Relaxed surfaces of CaGa2O4 (Fd-3m)

Miller indices refer to the conventional cell with roughly a = 8.7 Å. A slab's termination, or an adsorbate's site, needn't be the most stable one. Unless it was free, the lattice is the bulk crystal's, which may come from another functional.

A (100) slab (12 Ca, 24 Ga and 48 O atoms), relaxed in r2SCAN with the first 30 atoms held:
84
Lattice="6.1433 0 0 0 12.2866 0 0 0 28.0519" pbc="T T F"
Ca 3.072 4.607 11.854
Ca 3.072 10.751 11.854
O 1.308 1.536 12.779
O 4.835 1.536 12.779
O 1.308 7.679 12.779
O 4.835 7.679 12.779
Ga 0 0 12.94
Ga 0 3.072 12.94
Ga 0 6.143 12.94
Ga 0 9.215 12.94
O 1.308 4.607 13.101
O 4.835 4.607 13.101
O 1.308 10.751 13.101
O 4.835 10.751 13.101
Ca 3.072 1.536 14.026
Ca 3.072 7.679 14.026
O 0 3.299 14.951
O 0 5.916 14.951
O 0 9.443 14.951
O 0 12.059 14.951
Ga 1.536 4.607 15.112
Ga 4.607 4.607 15.112
Ga 1.536 10.751 15.112
Ga 4.607 10.751 15.112
O 3.072 3.299 15.273
O 3.072 5.916 15.273
O 3.072 9.443 15.273
O 3.072 12.059 15.273
Ca 0 1.536 16.198
Ca 0 7.679 16.198
O 1.863 4.607 8.455
O 4.278 4.607 8.454
O 1.778 10.75 8.518
O 4.366 10.75 8.518
Ca 0.001 0.07 8.558
Ca 0.001 9.145 8.558
O 1.765 1.487 8.711
O 4.379 1.486 8.712
Ga 3.071 3.132 8.742
Ga 3.071 6.083 8.742
O 1.765 7.728 8.711
O 4.379 7.729 8.712
Ga 3.072 9.258 8.846
Ga 3.072 12.243 8.846
Ca 6.142 4.607 9.471
O 3.072 0.284 10.722
O 3.071 2.818 10.657
O 3.071 6.397 10.656
O 3.072 8.931 10.722
O 0 0.251 10.829
Ga 1.508 1.565 10.804
Ga 4.635 1.565 10.803
Ga 1.508 7.65 10.804
Ga 4.635 7.65 10.803
O 0 8.964 10.829
O 0 2.905 10.931
O 0 6.31 10.931
O 4.543 10.751 17.022
O 1.665 4.607 17.157
O 4.359 4.607 17.217
O 4.291 1.63 17.293
Ga 3.01 3.112 17.263
Ga 3.01 6.103 17.263
O 4.291 7.585 17.293
Ga 3.157 9.294 17.273
O 1.833 10.751 17.31
Ga 3.157 12.207 17.273
O 1.787 1.424 17.446
O 1.787 7.791 17.446
Ca 6.109 4.608 18.667
Ca 5.897 10.751 18.875
Ga 4.437 1.67 19.217
Ga 4.437 7.545 19.217
Ga 1.432 1.568 19.334
Ga 1.432 7.647 19.334
O 3.939 9.288 19.264
O 3.939 12.214 19.264
O 2.913 2.756 19.371
O 2.913 6.459 19.371
O 5.995 2.555 19.511
O 5.995 6.66 19.511
O 1.037 9.235 20.031
O 1.037 12.267 20.031
Ca 2.596 10.751 20.363

A (100) slab (12 Ca, 24 Ga and 48 O atoms), relaxed in r2SCAN:
84
Lattice="8.6879 0 0 0 8.6879 0 0 0 28.0519" pbc="T T F"
Ca 8.003 0.6 7.607
O 1.422 3.593 7.672
O 7.93 7.135 7.936
O 1.415 0.418 8.237
O 6.797 4.641 8.373
Ga 2.008 2.092 8.543
Ga 8.573 4.095 8.536
Ga 6.444 6.435 8.644
O 3.815 1.682 8.727
O 4.555 6.835 8.678
O 6.24 0.424 8.972
Ga 4.462 8.679 8.96
O 8.043 2.388 9.052
Ca 5.632 2.941 9.31
Ca 0.972 7.257 9.362
O 0.503 4.973 10.081
O 1.713 2.563 10.47
O 6.383 6.658 10.601
O 4.166 4.388 10.713
Ga 8.539 1.925 10.782
Ga 2.214 4.471 10.777
Ga 4.391 6.42 10.762
O 8.538 0.016 10.903
O 2.469 6.49 10.892
O 4.521 8.427 10.891
Ga 6.51 8.684 10.874
O 6.527 2.041 11.153
Ca 3.13 1.247 11.659
Ca 7.676 5.273 11.73
O 8.603 2.02 12.72
O 2.286 4.505 12.688
O 4.253 6.186 12.74
O 6.768 0.116 12.856
Ga 4.348 4.273 12.928
Ga 2.241 6.547 12.863
Ga 0.052 8.635 12.919
Ga 6.479 2.137 13.023
O 0.185 6.609 13.033
O 2.074 8.535 13.036
O 4.375 2.306 13.147
O 6.334 4.154 13.103
Ca 5.362 7.584 13.942
Ca 1.153 3.24 14.059
O 2.14 6.65 14.854
O 0.181 8.498 14.898
O 6.33 2.265 14.968
O 4.441 4.191 14.965
Ga 0.036 6.481 14.978
Ga 4.274 2.203 15.138
Ga 6.463 4.291 15.082
O 8.435 4.46 15.145
Ga 2.167 8.617 15.073
O 4.229 0.161 15.313
O 2.262 1.842 15.261
O 6.6 6.364 15.281
Ca 7.527 0.929 16.271
Ca 3.385 5.591 16.342
O 8.676 6.385 16.848
O 4.046 2.146 17.109
O 1.994 4.083 17.111
Ga 0.005 4.34 17.127
O 6.665 4.36 17.098
Ga 4.3 0.127 17.224
Ga 2.124 2.076 17.239
Ga 6.663 6.269 17.219
O 2.349 0.044 17.288
O 0.132 2.314 17.4
O 4.802 6.907 17.531
O 6.012 0.629 17.92
Ca 5.543 2.913 18.639
Ca 0.883 7.285 18.691
O 7.16 6.732 18.949
Ga 2.053 4.335 19.041
O 0.275 4.768 19.029
O 1.96 2.491 19.323
O 2.7 6.026 19.274
Ga 0.071 2.091 19.357
Ga 4.507 6.436 19.458
Ga 6.63 8.439 19.465
O 8.406 0.297 19.628
O 5.1 4.762 19.764
O 7.273 2.792 20.065
O 5.093 7.937 20.33
Ca 7.2 4.944 20.394

A (100) slab (6 Ca, 12 Ga and 24 O atoms), relaxed in r2SCAN with the first 14 atoms held:
42
Lattice="6.1433 0 0 0 6.1433 0 0 0 27.1269" pbc="T T F"
O 3.299 3.072 11.854
O 5.916 3.072 11.854
Ga 4.607 1.536 12.015
Ga 4.607 4.607 12.015
O 3.299 0 12.176
O 5.916 0 12.176
Ca 1.536 3.072 13.101
O 4.607 1.308 14.026
O 4.607 4.835 14.026
Ga 0 0 14.187
Ga 3.072 0 14.187
O 1.536 1.308 14.348
O 1.536 4.835 14.348
Ca 4.607 3.072 15.273
O 0.373 0 7.605
O 2.699 0 7.605
Ga 1.536 1.531 7.847
O 0.247 3.072 7.836
O 2.824 3.072 7.836
Ga 1.536 4.612 7.847
Ca 4.608 0 8.498
O 1.536 1.812 9.797
Ga 3.111 3.072 9.776
Ga 6.103 3.072 9.776
O 1.536 4.331 9.797
O 4.607 1.712 10.025
O 4.607 4.432 10.025
Ca 1.536 0 10.858
Ga 1.536 1.503 16.242
Ga 1.536 4.668 16.241
O 0.216 0.016 16.318
O 2.856 0.016 16.318
O 0.294 3.093 16.609
O 2.778 3.093 16.609
Ca 4.608 5.958 17.858
Ga 0.007 2.972 18.522
Ga 3.065 2.972 18.522
O 4.608 1.962 18.718
O 1.536 1.934 18.914
O 3.093 4.692 19.035
O 6.122 4.692 19.035
Ca 1.536 5.944 19.742

A (311) slab (8 Ca, 16 Ga and 32 O atoms), relaxed in r2SCAN with the first 22 atoms held:
56
Lattice="6.1433 0 0 -3.0716 10.1875 0 0 0 25.498" pbc="T T F"
Ga 1.536 2.315 10.93
Ga 0 7.409 10.93
Ga 3.072 7.409 10.93
Ca 4.607 0.463 11.257
O -1.536 8.661 11.342
O 1.536 8.524 11.633
O 0.228 3.636 11.731
O 2.844 3.636 11.731
Ga 1.536 5.094 12.24
O 0.228 6.552 12.749
O 2.844 6.552 12.749
O 1.536 1.664 12.846
O 4.607 1.527 13.137
Ca -1.536 9.724 13.222
Ga 0 2.778 13.55
Ga 3.072 2.778 13.55
Ga 1.536 7.872 13.55
Ca -1.536 6.02 13.877
O 1.536 4.03 13.962
O 4.607 3.893 14.253
O 0.228 9.193 14.35
O 2.844 9.193 14.35
O 2.893 6.775 7.331
O 4.607 0.844 7.723
Ca 1.56 8.716 7.68
O 1.482 0.762 7.777
Ga -0.016 1.789 8.248
Ga 3.047 1.626 8.306
O -0.02 3.565 8.44
Ca 1.695 5.002 8.379
Ga -1.951 7.297 8.442
O -0.419 8.36 8.727
O 3.034 3.348 8.758
O 3.076 8.657 9.274
Ga -1.601 9.803 9.642
O 2.772 0.943 10.129
O 0.231 1.203 10.097
O -1.635 6.346 10.064
Ca 4.66 4.059 10.242
O 1.485 6.227 10.326
Ga 4.548 0.368 14.935
O 1.102 7.038 15.2
O -0.209 1.731 15.365
O 3.276 1.849 15.437
O 3.82 6.7 15.95
Ga 4.686 3.132 16.038
Ca 1.799 5.212 16.148
Ga 3.224 8.468 16.106
Ga 0.19 8.236 16.391
O -1.371 9.346 16.63
Ca 1.518 1.38 16.711
O 1.689 9.413 16.681
O -0.026 4.109 16.761
O 3.6 4.229 17.156
Ga -1.206 5.581 17.167
O -0.032 6.853 17.654
